Relaxed crystal structures

LiBaNbO4 (P63), relaxed in PBE:
{"group": "P6_3", "cell": {"a": 5.533, "c": 9.366}, "sites": [["Ba", "2a", 0, 0, 0], ["Nb", "2b", "1/3", "2/3", 0.262], ["Li", "2b", "1/3", "2/3", 0.6605], ["O", "2b", "1/3", "2/3", 0.4585], ["O", "6c", 0.3225, 0.3406, 0.2025]]}

CsBaNbO4 (P-3m1), relaxed in PBE:
{"group": "P-3m1", "cell": {"a": 6.416, "c": 8.235}, "sites": [["Ba", "1a", 0, 0, 0], ["Ba", "1b", 0, 0, 0.5], ["Cs", "2d", "1/3", "2/3", 0.8471], ["Nb", "2d", "1/3", "2/3", 0.3016], ["O", "2d", "1/3", "2/3", 0.5213], ["O", "6i", 0.1732, 0.8268, 0.2269]]}

RbBaNbO4 (P-3m1), relaxed in PBE:
{"group": "P-3m1", "cell": {"a": 6.362, "c": 8.141}, "sites": [["Ba", "1a", 0, 0, 0], ["Ba", "1b", 0, 0, 0.5], ["Rb", "2d", "1/3", "2/3", 0.8397], ["Nb", "2d", "1/3", "2/3", 0.3022], ["O", "2d", "1/3", "2/3", 0.5248], ["O", "6i", 0.1727, 0.8273, 0.225]]}
